Relaxed point defects in Ba2In2Se5 (Pbca)

Each is one defect in a periodic cell, named by the atoms that it adds and removes. Nearby atoms may have rearranged, and its site needn't be the most stable one. Unless it was free, the lattice is the bulk crystal's, which may come from another functional.

One Se vacancy (Ba16In16Se39, charge +2), relaxed in r2SCAN+rVV10:
71
Lattice="-12.2637 0 0 0 0 -13.1902 0 -13.683 0" pbc="T T T"
Se -3.221 -10.823 -13.02
Se -2.985 -3.965 -13.042
In -3.186 -13.355 -12.807
Ba -0.026 -10.963 -12.833
Ba -6.205 -4.246 -12.796
In -2.842 -6.49 -12.738
Se -0.854 -7.849 -11.79
Se -5.149 -1.057 -11.846
Se -0.976 -0.351 -11.561
Se -5.067 -7.205 -11.522
Se -9.006 -6.179 -11.256
In -11.564 -6.141 -10.628
Se -12.239 -3.73 -10.36
Se -6.146 -10.6 -10.221
In -5.737 -13.06 -10.048
Ba -9.177 -2.807 -9.958
Ba -9.175 -9.335 -9.881
Ba -3.016 -2.687 -9.861
Ba -3.049 -9.387 -9.79
Se -12.243 -10.587 -9.456
Se -6.083 -3.706 -9.457
In -0.713 -12.973 -9.188
In -5.372 -6.106 -9.146
Se -3.328 -12.993 -8.53
Se -2.842 -6.204 -8.497
Se -7.412 -0.442 -8.359
Se -11.196 -7.183 -8.232
Se -11.385 -1.013 -8.062
Se -6.949 -7.807 -7.979
In -9.516 -13.26 -7.002
In -8.955 -6.467 -7.046
Ba -0.108 -4.214 -6.994
Ba -6.125 -10.908 -6.869
Se -9.136 -3.942 -6.771
Se -9.337 -10.774 -6.647
Se -3.014 -2.882 -6.468
Se -3.194 -9.682 -6.411
Ba -12.235 -9.412 -6.171
Ba -6.244 -2.617 -6.198
In -3.347 -7.155 -6.102
In -2.878 -0.387 -6.112
Se -0.879 -12.647 -5.312
Se -5.352 -5.794 -5.18
Se -5.109 -13.305 -4.997
Se -1.106 -6.455 -4.923
Se -9.423 -7.48 -4.679
Se -9.071 -0.676 -4.546
In -6.881 -7.532 -4.018
In -11.689 -0.674 -4.024
Se -0.025 -3.106 -3.754
Se -6.173 -9.93 -3.678
Ba -9.26 -4.343 -3.407
Ba -9.215 -10.975 -3.288
Ba -3.087 -11.035 -3.254
Ba -3.126 -4.238 -3.226
Se -0.05 -9.945 -2.851
Se -6.172 -3.038 -2.833
In -5.313 -0.67 -2.597
In -0.787 -7.545 -2.543
Se -2.773 -0.609 -2.013
Se -3.328 -7.463 -1.926
Se -11.172 -13.315 -1.636
Se -7.256 -6.504 -1.621
In -8.811 -0.725 -1.534
Se -11.46 -5.853 -1.39
Se -6.925 -12.717 -1.348
Ba -6.088 -9.465 -0.362
In -9.486 -7.22 -0.432
Ba -0.086 -2.664 -0.43
Se -9.116 -2.87 -0.245
Se -9.315 -9.755 -0.039

One Se vacancy (Ba16In16Se39, charge -2), loosely relaxed in r2SCAN+rVV10:
71
Lattice="-12.2637 0 0 0 0 -13.1902 0 -13.683 0" pbc="T T T"
Se -3.13 -10.858 -13.076
Se -2.896 -3.969 -13.051
In -9.239 -13.506 -12.91
Ba -12.186 -11.077 -12.855
In -3.124 -13.415 -12.805
In -2.774 -6.486 -12.753
Ba -6.202 -4.105 -12.814
Se -5.032 -1.106 -11.871
Se -0.821 -7.889 -11.784
Se -5.036 -7.204 -11.599
Se -0.912 -0.354 -11.522
Se -8.962 -6.26 -11.248
In -7.073 -13.188 -10.933
In -11.509 -6.171 -10.636
Se -6.201 -10.708 -10.363
Se -12.188 -3.765 -10.343
Ba -9.115 -2.614 -9.971
Ba -3.124 -9.531 -9.889
Ba -9.138 -9.423 -9.919
Ba -3.005 -2.608 -9.883
Se -0.001 -10.571 -9.474
Se -6.056 -3.744 -9.438
In -5.37 -6.159 -9.207
In -0.747 -12.956 -9.1
Se -3.318 -13.08 -8.617
Se -2.843 -6.291 -8.532
Se -11.141 -7.186 -8.219
Se -7.263 -0.375 -8.221
Se -11.39 -1.024 -8.091
Se -6.929 -7.855 -7.985
Ba -6.113 -11.137 -7.076
In -9.432 -13.401 -6.975
In -8.897 -6.453 -7.036
Ba -0.052 -4.192 -7.001
Se -9.333 -10.847 -6.687
Se -9.082 -3.933 -6.745
Se -3.203 -9.75 -6.464
Se -2.979 -2.863 -6.471
Ba -12.207 -9.46 -6.209
Ba -6.21 -2.572 -6.174
In -2.934 -0.323 -6.187
In -3.38 -7.226 -6.145
Se -0.885 -12.643 -5.422
Se -5.317 -5.81 -5.179
Se -1.119 -6.489 -4.997
Se -5.104 -13.307 -4.907
Se -9.422 -7.372 -4.655
Se -9.084 -0.697 -4.598
In -6.89 -7.534 -4.013
In -11.71 -0.668 -4.038
Se -6.178 -9.936 -3.768
Se 0 -3.148 -3.797
Ba -9.184 -11.257 -3.281
Ba -3.054 -11.111 -3.278
Ba -9.189 -4.099 -3.267
Ba -3.062 -4.204 -3.242
Se -0.001 -9.925 -2.889
Se -6.079 -3.076 -2.852
In -0.714 -7.52 -2.599
In -5.43 -0.656 -2.394
Se -2.807 -0.63 -2.067
Se -3.254 -7.447 -1.95
Se -11.335 -13.34 -1.727
Se -7.198 -6.471 -1.618
Se -11.419 -5.821 -1.387
Se -7.007 -12.655 -1.279
In -9.435 -7.226 -0.46
Ba -6.055 -9.567 -0.397
Ba -12.214 -2.589 -0.43
Se -9.295 -9.763 -0.112
Se -9.04 -2.581 -0.051

One Se vacancy (Ba16In16Se39, charge +1, atomic moments summing to 0.6 μB), relaxed in r2SCAN+rVV10:
71
Lattice="-12.2637 0 0 0 0 -13.1902 0 -13.683 0" pbc="T T T"
Se -3.208 -10.823 -13.046
Se -2.967 -3.964 -13.044
In -3.17 -13.363 -12.864
Ba -0.018 -10.97 -12.839
Ba -6.206 -4.23 -12.789
In -2.838 -6.487 -12.743
Se -5.104 -1.082 -11.892
Se -0.859 -7.858 -11.794
Se -0.986 -0.345 -11.59
Se -5.066 -7.203 -11.533
Se -8.989 -6.229 -11.23
In -11.552 -6.154 -10.64
Se -12.234 -3.75 -10.358
Se -6.149 -10.597 -10.275
In -5.748 -13.078 -10.105
Ba -9.179 -9.361 -9.855
Ba -9.183 -2.75 -9.919
Ba -2.999 -2.662 -9.862
Ba -3.063 -9.396 -9.805
Se -12.26 -10.585 -9.467
Se -6.076 -3.698 -9.451
In -0.754 -12.972 -9.203
In -5.375 -6.104 -9.151
Se -3.351 -12.988 -8.542
Se -2.845 -6.211 -8.497
Se -7.398 -0.37 -8.366
Se -11.201 -7.178 -8.227
Se -11.49 -1.029 -8.082
Se -6.947 -7.806 -7.968
In -9.558 -13.318 -6.957
In -8.961 -6.468 -7.034
Ba -0.106 -4.195 -6.998
Ba -6.16 -10.949 -6.913
Se -9.133 -3.943 -6.752
Se -9.357 -10.775 -6.648
Se -3.023 -2.873 -6.463
Se -3.21 -9.687 -6.423
Ba -12.234 -9.418 -6.177
Ba -6.26 -2.572 -6.206
In -3.354 -7.159 -6.102
In -2.868 -0.373 -6.12
Se -0.867 -12.645 -5.301
Se -5.348 -5.781 -5.177
Se -5.1 -13.289 -4.999
Se -1.107 -6.45 -4.933
Se -9.431 -7.442 -4.656
Se -9.037 -0.712 -4.467
In -6.886 -7.526 -4.025
In -11.678 -0.657 -3.964
Se -6.182 -9.927 -3.704
Se -0.024 -3.101 -3.749
Ba -9.243 -4.291 -3.357
Ba -9.206 -11.036 -3.279
Ba -3.088 -11.034 -3.267
Ba -3.117 -4.215 -3.225
Se -0.043 -9.94 -2.86
Se -6.151 -3.024 -2.829
In -0.769 -7.537 -2.552
In -5.335 -0.63 -2.581
Se -2.772 -0.615 -2.07
Se -3.314 -7.454 -1.936
Se -11.181 -13.316 -1.591
Se -7.234 -6.504 -1.616
In -8.791 -0.837 -1.635
Se -11.451 -5.852 -1.375
Se -6.93 -12.717 -1.292
Ba -6.089 -9.488 -0.377
In -9.464 -7.212 -0.425
Ba -0.05 -2.657 -0.419
Se -9.117 -2.882 -0.104
Se -9.317 -9.748 -0.046

One Se vacancy (Ba16In16Se39, charge -1, atomic moments summing to 0.6 μB), loosely relaxed in r2SCAN+rVV10:
71
Lattice="-12.2637 0 0 0 0 -13.1902 0 -13.683 0" pbc="T T T"
Se -3.183 -10.824 -13.061
In -8.931 -0.083 -13.09
Se -2.903 -3.953 -13.041
Ba -12.255 -11.045 -12.863
In -3.265 -13.371 -12.777
Ba -6.162 -4.153 -12.813
In -2.799 -6.476 -12.741
Se -0.844 -7.877 -11.78
Se -5.167 -1.065 -11.792
Se -5.047 -7.211 -11.572
Se -1.008 -0.337 -11.565
Se -8.989 -6.25 -11.235
In -7.128 -13.099 -10.905
In -11.543 -6.162 -10.623
Se -6.25 -10.693 -10.392
Se -12.226 -3.755 -10.333
Ba -3.122 -9.517 -9.871
Ba -9.17 -9.374 -9.91
Ba -9.147 -2.723 -9.948
Ba -3.032 -2.588 -9.858
Se -0.002 -10.574 -9.494
Se -6.062 -3.753 -9.442
In -0.757 -12.96 -9.158
In -5.364 -6.16 -9.175
Se -3.3 -13.068 -8.573
Se -2.836 -6.282 -8.524
Se -7.327 -0.377 -8.331
Se -11.171 -7.174 -8.208
Se -11.419 -1.017 -8.105
Se -6.93 -7.863 -7.974
Ba -6.113 -11.132 -7.087
In -9.478 -13.363 -7.02
In -8.914 -6.475 -7.033
Ba -0.056 -4.184 -6.975
Se -9.33 -10.82 -6.725
Se -9.081 -3.949 -6.74
Se -3.21 -9.747 -6.462
Se -2.968 -2.872 -6.456
Ba -12.223 -9.472 -6.208
Ba -6.207 -2.561 -6.215
In -2.834 -0.337 -6.169
In -3.367 -7.219 -6.135
Se -0.836 -12.651 -5.29
Se -5.311 -5.797 -5.185
Se -5.061 -13.32 -4.97
Se -1.11 -6.489 -4.974
Se -9.422 -7.404 -4.651
Se -9.009 -0.644 -4.65
In -6.88 -7.527 -4.034
In -11.579 -0.642 -3.939
Se -6.174 -9.931 -3.786
Se -12.231 -3.101 -3.745
Ba -9.179 -11.17 -3.323
Ba -3.085 -11.095 -3.273
Ba -9.182 -4.155 -3.297
Ba -3.047 -4.203 -3.242
Se -0.027 -9.939 -2.877
Se -6.076 -3.094 -2.872
In -0.734 -7.529 -2.576
In -5.385 -0.682 -2.524
Se -2.799 -0.61 -2.005
Se -3.275 -7.433 -1.941
Se -11.084 -13.33 -1.566
Se -7.219 -6.489 -1.62
Se -6.933 -12.662 -1.395
Se -11.424 -5.83 -1.382
Ba -6.08 -9.525 -0.418
In -9.451 -7.226 -0.442
Ba -12.234 -2.592 -0.407
Se -9.316 -9.765 -0.096
Se -9.028 -2.739 -0.07

One Ba vacancy (Ba15In16Se40, charge -2), relaxed in r2SCAN+rVV10:
71
Lattice="-12.2637 0 0 0 0 -13.1902 0 -13.683 0" pbc="T T T"
Se -3.164 -10.763 -13.052
Se -2.965 -3.959 -13.026
Ba -6.208 -4.206 -12.779
In -3.209 -13.255 -12.709
In -2.75 -6.486 -12.717
Se -0.783 -7.887 -11.838
Se -5.237 -1.013 -11.818
Se -5.031 -7.191 -11.586
Se -1.108 -0.471 -11.481
Se -8.99 -6.265 -11.303
Se -9.352 -13.099 -11.204
In -11.536 -6.152 -10.672
In -6.817 -13.028 -10.631
Se -6.176 -10.597 -10.314
Se -12.222 -3.741 -10.346
Ba -9.33 -9.583 -10.111
Ba -9.2 -2.579 -9.962
Ba -3.006 -9.515 -9.936
Ba -3.068 -2.62 -9.821
Se -6.119 -3.757 -9.434
Se -0.051 -10.57 -9.323
In -0.737 -12.961 -9.202
In -5.402 -6.174 -9.185
Se -3.289 -13.101 -8.489
Se -2.864 -6.248 -8.549
Se -11.166 -7.176 -8.257
Se -7.212 -0.369 -8.198
Se -6.998 -7.898 -8.088
Se -11.436 -1.01 -8.004
In -8.914 -6.482 -7.099
In -9.472 -13.326 -7.021
Ba -6.064 -11.068 -7.001
Ba -0.039 -4.196 -7.01
Se -9.071 -3.95 -6.763
Se -9.287 -10.801 -6.739
Se -3.183 -9.722 -6.442
Se -2.952 -2.891 -6.416
Ba -12.207 -9.441 -6.222
In -3.323 -7.202 -6.152
Ba -6.178 -2.606 -6.164
In -2.774 -0.356 -6.104
Se -0.791 -12.681 -5.172
Se -5.315 -5.823 -5.222
Se -1.109 -6.429 -4.967
Se -5.017 -13.315 -4.916
Se -9.385 -7.42 -4.701
Se -8.989 -0.611 -4.628
In -6.859 -7.543 -4.027
In -11.512 -0.648 -3.861
Se -6.142 -9.945 -3.742
Se -12.231 -3.08 -3.743
Ba -9.196 -4.223 -3.361
Ba -9.229 -11.058 -3.324
Ba -2.975 -11.074 -3.159
Ba -3.059 -4.234 -3.227
Se -12.259 -9.903 -2.985
Se -6.097 -3.098 -2.841
In -0.71 -7.549 -2.571
In -5.392 -0.686 -2.509
Se -3.252 -7.418 -1.936
Se -2.849 -0.626 -1.909
Se -7.223 -6.465 -1.652
Se -11.294 -13.193 -1.525
Se -6.991 -12.67 -1.384
Se -11.408 -5.815 -1.428
In -9.471 -7.274 -0.49
Ba -6.103 -9.493 -0.395
Ba -0.069 -2.598 -0.409
In -9.049 -0.284 -0.45
Se -9.363 -9.78 -0.232
Se -9.1 -2.84 -0.179

One Ba vacancy (Ba15In16Se40, charge -1, atomic moments summing to 0.6 μB), relaxed in r2SCAN+rVV10:
71
Lattice="-12.2637 0 0 0 0 -13.1902 0 -13.683 0" pbc="T T T"
Se -3.151 -10.755 -13.048
Se -2.96 -3.97 -13.016
Ba -6.206 -4.203 -12.781
In -3.213 -13.249 -12.71
In -2.752 -6.499 -12.71
Se -0.763 -7.898 -11.843
Se -5.243 -1.002 -11.819
Se -5.032 -7.199 -11.583
Se -1.103 -0.457 -11.486
Se -8.99 -6.253 -11.308
Se -9.354 -13.08 -11.208
In -11.537 -6.148 -10.669
In -6.821 -13.016 -10.628
Se -6.182 -10.585 -10.32
Se -12.221 -3.736 -10.347
Ba -9.325 -9.564 -10.115
Ba -9.199 -2.574 -9.961
Ba -3.024 -9.501 -9.927
Ba -3.066 -2.616 -9.819
Se -6.115 -3.742 -9.439
Se -0.051 -10.549 -9.314
In -0.744 -12.95 -9.204
In -5.399 -6.159 -9.186
Se -3.288 -13.095 -8.484
Se -2.862 -6.251 -8.543
Se -11.163 -7.179 -8.257
Se -7.211 -0.365 -8.201
Se -6.996 -7.886 -8.094
Se -11.447 -0.996 -8.003
In -8.912 -6.474 -7.098
In -9.469 -13.327 -7.026
Ba -6.065 -11.065 -7.006
Ba -0.038 -4.201 -7.01
Se -9.3 -10.798 -6.761
Se -9.072 -3.944 -6.767
Se -3.175 -9.733 -6.428
Se -2.947 -2.893 -6.409
Ba -12.2 -9.436 -6.206
Ba -6.177 -2.612 -6.168
In -3.327 -7.211 -6.149
In -2.776 -0.361 -6.099
Se -0.78 -12.678 -5.179
Se -5.316 -5.834 -5.216
Se -1.105 -6.446 -4.965
Se -5.015 -13.316 -4.913
Se -9.39 -7.425 -4.702
Se -8.986 -0.613 -4.634
In -6.864 -7.554 -4.03
In -11.506 -0.654 -3.86
Se -6.141 -9.957 -3.745
Se -12.233 -3.083 -3.742
Ba -9.196 -4.224 -3.365
Ba -9.2 -11.084 -3.348
Ba -2.994 -11.082 -3.156
Ba -3.063 -4.245 -3.224
Se -12.239 -9.92 -2.949
Se -6.1 -3.108 -2.843
In -0.711 -7.552 -2.57
In -5.391 -0.702 -2.514
Se -3.249 -7.442 -1.927
Se -2.848 -0.635 -1.905
Se -7.216 -6.471 -1.653
Se -11.299 -13.17 -1.531
Se -6.977 -12.681 -1.371
Se -11.42 -5.821 -1.418
In -9.461 -7.264 -0.494
In -9.056 -0.277 -0.452
Ba -6.108 -9.504 -0.392
Ba -0.074 -2.596 -0.41
Se -9.409 -9.781 -0.268
Se -9.107 -2.832 -0.185

One In vacancy (Ba16In15Se40, charge -3), relaxed in r2SCAN+rVV10:
71
Lattice="-12.2637 0 0 0 0 -13.1902 0 -13.683 0" pbc="T T T"
Se -2.934 -3.949 -13.053
Se -3.125 -10.79 -13.016
Ba -12.119 -11.171 -12.81
Ba -6.205 -4.177 -12.76
In -3.257 -13.321 -12.686
In -2.763 -6.472 -12.723
Se -0.81 -7.887 -11.782
Se -5.246 -1.02 -11.812
Se -5.012 -7.181 -11.548
Se -1.043 -0.392 -11.47
Se -9.363 -13.002 -11.278
Se -8.952 -6.303 -11.267
In -11.48 -6.147 -10.665
In -6.808 -13.047 -10.505
Se -6.124 -10.594 -10.355
Se -12.23 -3.759 -10.415
Ba -9.219 -9.614 -9.816
Ba -3.077 -9.48 -9.812
Ba -3.061 -2.59 -9.8
Ba -9.252 -2.4 -9.817
Se -6.129 -3.702 -9.451
Se -0.073 -10.655 -9.446
In -5.447 -6.116 -9.149
In -0.72 -13.059 -8.979
Se -3.303 -13.099 -8.509
Se -2.894 -6.248 -8.507
Se -11.217 -7.231 -8.268
Se -7.325 -0.281 -8.201
Se -6.962 -7.858 -7.985
Se -11.574 -1.163 -7.771
Ba -0.142 -4.286 -7.061
Ba -6.242 -11.145 -6.978
In -8.989 -6.534 -7.042
Se -9.145 -3.989 -6.814
Se -9.292 -10.606 -6.686
Se -3.235 -9.767 -6.446
Se -3.055 -2.887 -6.418
Ba -12.165 -9.537 -6.21
Ba -6.324 -2.486 -6.21
In -3.385 -7.25 -6.126
In -2.817 -0.357 -6.105
Se -5.312 -5.806 -5.175
Se -0.855 -12.653 -5.144
Se -1.117 -6.54 -4.977
In -11.28 -0.864 -5.027
Se -5.015 -13.283 -4.881
Se -9.448 -7.25 -4.585
Se -8.79 -0.806 -4.513
In -6.923 -7.502 -4.021
Se -12.236 -3.01 -3.907
Se -6.17 -9.895 -3.705
Ba -9.182 -11.28 -3.506
Ba -3.009 -4.227 -3.284
Ba -9.19 -4.029 -3.344
Ba -3.06 -11.049 -3.221
Se -0.004 -9.943 -2.84
Se -6.019 -3.12 -2.808
In -0.704 -7.54 -2.569
In -5.379 -0.698 -2.498
Se -3.251 -7.436 -1.921
Se -2.818 -0.568 -1.902
Se -11.188 -13.345 -1.785
Se -7.202 -6.45 -1.608
Se -6.928 -12.652 -1.362
Se -11.443 -5.781 -1.403
In -9.457 -7.196 -0.485
Ba -0.047 -2.51 -0.524
In -9.039 -0.276 -0.515
Ba -6.093 -9.474 -0.375
Se -9.309 -9.721 -0.208
Se -9.091 -2.819 -0.074

One In vacancy (Ba16In15Se40, charge -2, atomic moments summing to 0.6 μB), relaxed in r2SCAN+rVV10:
71
Lattice="-12.2637 0 0 0 0 -13.1902 0 -13.683 0" pbc="T T T"
Se -2.948 -3.94 -13.051
Se -3.119 -10.79 -12.993
Ba -12.122 -11.189 -12.788
Ba -6.223 -4.176 -12.788
In -3.301 -13.318 -12.653
In -2.767 -6.461 -12.735
Se -0.799 -7.883 -11.823
Se -5.271 -1.016 -11.733
Se -5.022 -7.16 -11.569
Se -1.066 -0.39 -11.455
Se -9.372 -12.98 -11.256
Se -8.95 -6.323 -11.318
In -11.476 -6.15 -10.688
In -6.825 -13.034 -10.437
Se -12.219 -3.764 -10.418
Se -6.1 -10.588 -10.341
Ba -9.175 -9.558 -9.928
Ba -3.04 -9.463 -9.828
Ba -3.052 -2.6 -9.791
Ba -9.279 -2.367 -9.808
Se -6.157 -3.671 -9.451
Se -0.012 -10.666 -9.383
In -5.419 -6.074 -9.184
In -0.748 -13.061 -8.988
Se -3.326 -13.089 -8.485
Se -2.878 -6.225 -8.531
Se -11.185 -7.248 -8.295
Se -6.929 -7.84 -8.062
Se -7.51 -0.132 -8.108
Se -11.617 -1.179 -7.767
In -8.943 -6.507 -7.132
Ba -0.156 -4.298 -7.069
Ba -6.119 -11.114 -6.972
Se -9.148 -4.011 -6.738
Se -9.222 -10.45 -6.559
Se -3.215 -9.738 -6.448
Se -3.07 -2.892 -6.412
Ba -12.238 -9.51 -6.188
Ba -6.333 -2.417 -6.228
In -3.379 -7.217 -6.145
In -2.791 -0.366 -6.095
Se -5.334 -5.807 -5.209
Se -0.844 -12.646 -5.125
Se -1.117 -6.535 -4.979
In -11.303 -0.88 -5.038
Se -4.991 -13.28 -4.872
Se -9.366 -7.677 -4.811
Se -8.813 -0.782 -4.517
In -6.845 -7.57 -4.048
Se -12.252 -3.013 -3.907
Se -6.127 -9.96 -3.688
Ba -9.173 -11.323 -3.371
Ba -3.027 -4.22 -3.284
Ba -9.2 -3.976 -3.333
Ba -3.029 -11.083 -3.18
Se -12.253 -9.949 -2.831
Se -6.039 -3.111 -2.837
In -0.734 -7.56 -2.569
In -5.389 -0.695 -2.499
Se -3.274 -7.442 -1.927
Se -2.841 -0.581 -1.862
Se -11.191 -13.362 -1.749
Se -7.267 -6.44 -1.708
Se -11.435 -5.793 -1.479
Se -6.915 -12.674 -1.302
In -9.483 -7.221 -0.527
Ba -0.064 -2.514 -0.516
In -9.043 -0.285 -0.473
Ba -6.066 -9.474 -0.379
Se -9.293 -9.739 -0.204
Se -9.109 -2.826 -0.053

One interstitial Se atom (Ba16In16Se41, charge -2), relaxed in r2SCAN+rVV10:
73
Lattice="-12.2637 0 0 0 0 -13.1902 0 -13.683 0" pbc="T T T"
Se -2.858 -3.937 -13.076
Se -3.217 -10.803 -13.006
In -2.431 -6.457 -12.891
Ba -0.001 -11.049 -12.797
Ba -6.209 -4.412 -12.769
In -3.295 -13.336 -12.725
Se -9.888 -4.911 -12.01
Se -5.284 -1.088 -11.87
Se -0.648 -7.907 -11.722
Se -4.586 -7.226 -11.733
Se -1.061 -0.42 -11.573
Se -9.33 -13.053 -11.232
Se -7.757 -7.365 -11.226
In -6.769 -13.088 -10.589
In -11.613 -6.031 -10.518
Se -6.045 -10.704 -10.251
Se -0.193 -3.662 -10.01
Ba -9.156 -9.765 -9.901
Ba -9.252 -2.543 -9.938
Ba -3.029 -9.41 -9.841
Ba -3.212 -2.73 -9.812
In -5.715 -6.367 -9.486
Se -6.238 -3.854 -9.475
Se -0.058 -10.682 -9.434
In -0.771 -13.09 -9.172
Se -3.101 -6.249 -8.602
Se -3.293 -13.201 -8.503
Se -11.025 -7.288 -8.331
Se -7.207 -0.426 -8.19
Se -11.423 -1.027 -7.92
Se -6.848 -7.983 -7.747
In -8.869 -6.54 -7.072
In -9.44 -13.361 -6.988
Ba -6.048 -11.135 -6.954
Ba 0 -4.231 -6.887
Se -9.297 -10.842 -6.692
Se -9.049 -4.007 -6.741
Se -3.192 -9.758 -6.446
Se -2.933 -2.967 -6.397
Ba -12.228 -9.509 -6.258
In -3.475 -7.214 -6.254
Ba -6.149 -2.711 -6.178
In -2.798 -0.442 -6.103
Se -0.854 -12.712 -5.166
Se -1.16 -6.563 -5.136
Se -5.299 -5.805 -5.084
Se -5.039 -13.391 -4.941
Se -9.473 -7.475 -4.706
Se -8.967 -0.622 -4.601
In -6.921 -7.557 -4.087
In -11.516 -0.697 -3.968
Se -6.171 -9.926 -3.746
Se -12.195 -3.108 -3.659
Ba -9.203 -11.015 -3.337
Ba -9.156 -4.251 -3.344
Ba -3.133 -11.071 -3.204
Ba -2.983 -4.285 -3.202
Se -0.069 -10.052 -2.962
Se -6 -3.133 -2.872
In -0.713 -7.622 -2.785
In -5.377 -0.72 -2.503
Se -3.196 -7.486 -1.995
Se -2.833 -0.576 -1.93
Se -7.295 -6.488 -1.718
Se -11.199 -13.299 -1.596
Se -11.457 -6.004 -1.557
Se -6.819 -12.5 -1.45
In -8.852 -0.079 -0.517
Se -8.778 -2.563 -0.421
Se -9.423 -9.78 -0.233
Ba -6.188 -9.34 -0.239
In -9.397 -7.173 -0.207
Ba -12.056 -2.834 -0.235

One interstitial Se atom (Ba16In16Se41, charge -1, atomic moments summing to 0.6 μB), relaxed in r2SCAN+rVV10:
73
Lattice="-12.2637 0 0 0 0 -13.1902 0 -13.683 0" pbc="T T T"
Se -2.905 -3.966 -13.059
Se -3.206 -10.809 -13.016
In -2.518 -6.484 -12.87
Ba -12.243 -11.099 -12.791
In -3.325 -13.337 -12.725
Ba -6.195 -4.432 -12.741
Se -5.315 -1.074 -11.854
Se -0.691 -7.947 -11.788
Se -9.707 -5.275 -11.785
Se -4.619 -7.294 -11.627
Se -1.09 -0.411 -11.553
Se -9.354 -13.04 -11.257
Se -7.685 -7.194 -11.267
In -6.804 -13.036 -10.616
In -11.765 -6.096 -10.491
Se -6.072 -10.647 -10.285
Se -0.154 -3.665 -10.136
Ba -9.234 -2.547 -9.966
Ba -9.149 -9.666 -9.91
Ba -3.006 -9.474 -9.813
Ba -3.188 -2.66 -9.812
Se -0.015 -10.659 -9.434
Se -6.188 -3.834 -9.444
In -5.541 -6.297 -9.342
In -0.752 -13.057 -9.158
Se -2.953 -6.241 -8.558
Se -3.285 -13.137 -8.508
Se -11.044 -7.279 -8.307
Se -7.2 -0.411 -8.221
Se -11.423 -1.034 -7.948
Se -6.853 -7.95 -7.786
In -8.863 -6.488 -7.089
In -9.432 -13.36 -7.02
Ba -6.039 -11.118 -6.965
Ba -0.037 -4.226 -6.94
Se -9.075 -3.968 -6.761
Se -9.283 -10.839 -6.714
Se -3.172 -9.75 -6.421
Se -2.949 -2.932 -6.417
Ba -12.202 -9.499 -6.226
In -3.402 -7.211 -6.203
Ba -6.169 -2.679 -6.167
In -2.805 -0.408 -6.112
Se -0.842 -12.696 -5.179
Se -1.114 -6.534 -5.078
Se -5.288 -5.805 -5.128
Se -5.041 -13.375 -4.933
Se -9.453 -7.453 -4.726
Se -8.973 -0.633 -4.628
In -6.904 -7.566 -4.124
In -11.525 -0.708 -4.006
Se -6.169 -9.939 -3.742
Se -12.224 -3.113 -3.697
Ba -9.193 -11.067 -3.352
Ba -9.18 -4.234 -3.36
Ba -3.11 -11.081 -3.206
Ba -3.028 -4.266 -3.216
Se -0.047 -10.024 -2.912
Se -6.062 -3.131 -2.831
In -0.734 -7.609 -2.727
In -5.374 -0.728 -2.509
Se -3.237 -7.477 -1.994
Se -2.829 -0.606 -1.919
Se -7.283 -6.488 -1.741
Se -11.185 -13.335 -1.619
Se -11.47 -5.933 -1.547
Se -6.859 -12.555 -1.438
In -8.86 -0.198 -0.509
In -9.449 -7.237 -0.42
Ba -6.152 -9.349 -0.301
Ba -12.176 -2.757 -0.306
Se -8.919 -2.692 -0.259
Se -9.389 -9.788 -0.208

One interstitial Ba atom (Ba17In16Se40, charge +2), loosely relaxed in r2SCAN+rVV10:
73
Lattice="-12.2637 0 0 0 0 -13.1902 0 -13.683 0" pbc="T T T"
Se -9.273 -9.59 -13.052
Se -3.168 -10.796 -13.024
Se -2.93 -3.917 -13.031
Ba -6.167 -4.155 -12.906
In -3.238 -13.328 -12.758
Ba -12.23 -10.991 -12.792
In -2.723 -6.43 -12.827
Se -5.214 -1.078 -11.871
Se -0.877 -7.872 -11.783
Se -9.405 -5.514 -11.802
Se -9.376 -13.34 -11.536
Se -4.986 -7.104 -11.537
Se -1.044 -0.351 -11.519
In -6.843 -13.098 -10.846
Ba -7.921 -7.855 -10.608
In -11.64 -6.173 -10.556
Se -6.255 -10.652 -10.403
Se -0.046 -3.769 -10.173
Ba -9.236 -2.636 -10.018
Ba -3.195 -9.429 -9.836
Ba -3.074 -2.599 -9.823
Ba -9.454 -10.929 -9.547
Se -6.123 -3.738 -9.48
Se -0.26 -10.572 -9.412
In -0.909 -12.994 -9.098
In -5.122 -5.999 -9.056
Se -10.598 -7.662 -8.623
Se -3.43 -13.121 -8.519
Se -2.646 -6.233 -8.485
Se -7.33 -0.248 -8.312
Se -11.417 -0.968 -8.082
Se -6.588 -7.779 -7.769
Ba -6.027 -11.066 -6.965
In -8.808 -6.528 -7.047
Ba -0.074 -4.076 -6.914
In -9.482 -13.473 -6.829
Se -9.092 -4.014 -6.848
Se -9.32 -10.93 -6.416
Se -3.141 -9.72 -6.438
Se -3.007 -2.884 -6.425
Ba -12.177 -9.394 -6.214
Ba -6.231 -2.55 -6.233
In -3.333 -7.198 -6.115
In -2.856 -0.363 -6.121
Se -0.831 -12.649 -5.309
Se -5.231 -5.736 -5.13
Se -1.048 -6.481 -5.047
Se -5.069 -13.304 -4.935
Se -9.355 -7.473 -4.704
Se -8.989 -0.744 -4.506
In -6.799 -7.499 -4.054
In -11.607 -0.643 -4.006
Se -6.11 -9.914 -3.788
Se -12.243 -3.058 -3.715
Ba -9.199 -4.231 -3.439
Ba -3.017 -11.101 -3.272
Ba -9.142 -11.002 -3.199
Ba -3.027 -4.176 -3.228
Se -6.075 -3.081 -2.902
Se -12.251 -9.936 -2.842
In -0.834 -7.576 -2.685
In -5.328 -0.7 -2.549
Se -3.345 -7.429 -1.967
Se -2.779 -0.6 -1.956
Se -11.217 -13.242 -1.661
Se -7.291 -6.518 -1.644
Se -11.589 -5.813 -1.594
Se -6.842 -12.608 -1.375
In -8.881 -0.393 -0.827
In -9.648 -7.177 -0.667
Ba -5.962 -9.437 -0.549
Se -9.036 -2.847 -0.39
Ba -12.261 -2.634 -0.353
